Relaxed structures: AlP0.375Sb0.625/In0.875Ga0.125P0.4375Sb0.5625 on GaSb(001)

Each layer is strained to the substrate's lattice, and an alloy is one quasirandom cell.

A superlattice of the two layers (Al24Ga2In22P22Sb26), relaxed in r2SCAN:
96
Lattice="8.6394 0 0 0 8.6394 0 0 0 35.7888" pbc="T T T"
Al 0.203 4.309 0.748
Al 0.18 0.014 0.789
Al 4.153 0.172 0.812
Al 4.127 4.138 0.767
Sb 6.478 0.044 2.135
Sb 6.475 4.276 2.082
P 2.173 0.049 2.188
P 2.172 4.27 2.174
Al 2.279 6.478 3.38
Al 2.155 2.161 3.499
Al 6.312 6.468 3.557
Al 6.493 2.171 3.688
P 0.037 2.164 4.841
P 4.284 2.165 4.8
P 4.257 6.475 4.806
Sb 0.018 6.474 4.877
Al 4.292 0.015 6.047
Al 4.29 4.305 6.05
Al 0.008 0.19 6.226
Al 0.011 4.127 6.232
Sb 2.209 0.058 7.691
Sb 6.414 0.054 7.703
Sb 2.211 4.259 7.69
Sb 6.414 4.263 7.704
Al 2.166 6.475 9.131
Al 6.47 6.477 9.21
Al 2.328 2.162 9.31
Al 6.27 2.159 9.371
Sb 0.028 2.163 10.718
Sb 0.05 6.471 10.73
Sb 4.27 6.472 10.731
P 4.25 2.161 10.752
Al 4.156 0.158 12.124
Al 4.166 4.154 12.143
Al 0.185 0.008 12.271
Al 0.173 4.305 12.295
Sb 6.438 0.037 13.545
P 2.223 0.04 13.586
P 2.224 4.269 13.596
Sb 6.434 4.275 13.609
Al 2.312 6.476 14.795
Al 2.188 2.152 14.915
Al 6.265 6.507 15.033
Al 6.47 2.122 15.154
P 0.071 2.122 16.201
Sb 0.034 6.489 16.243
P 4.261 2.129 16.253
P 4.221 6.508 16.275
In 4.286 4.305 17.67
In 4.172 0.02 17.796
In 0.017 4.139 17.77
In 0.149 0.152 17.852
P 2.166 0.069 19.413
Sb 6.475 0.056 19.426
Sb 6.445 4.236 19.471
Sb 2.184 4.273 19.46
In 2.084 6.639 20.908
In 2.191 2.02 21.092
In 6.618 6.489 21.106
In 6.413 2.112 21.322
P 0.105 6.505 22.527
P 0.074 2.141 22.573
P 4.2 2.025 22.727
Sb 4.272 6.582 22.655
In 0.165 4.342 23.973
In 0.149 8.626 24.006
Ga 4.136 0.116 24.173
In 4.146 4.186 24.152
Sb 6.419 0.061 25.505
Sb 6.528 4.265 25.616
P 2.203 8.593 25.601
P 2.103 4.385 25.686
Ga 2.167 6.504 26.926
In 2.091 2.151 27.092
In 6.444 6.534 27.201
In 6.65 2.101 27.364
Sb 0.156 6.539 28.667
Sb 4.137 6.532 28.729
P 0.124 2.097 28.764
Sb 4.292 2.14 28.845
In 0.054 4.19 30.208
In 0.155 0.126 30.408
In 4.319 4.375 30.477
In 4.144 8.625 30.609
Sb 6.537 0.018 32.095
P 2.077 0.063 32.11
Sb 2.086 4.297 32.081
Sb 6.594 4.299 32.083
In 2.01 6.623 33.592
In 2.121 2.058 33.728
In 6.7 6.48 33.826
In 6.509 2.155 33.909
P 4.233 2.135 35.233
Sb 4.264 6.493 35.237
P 0.084 2.14 35.331
P 0.134 6.507 35.354
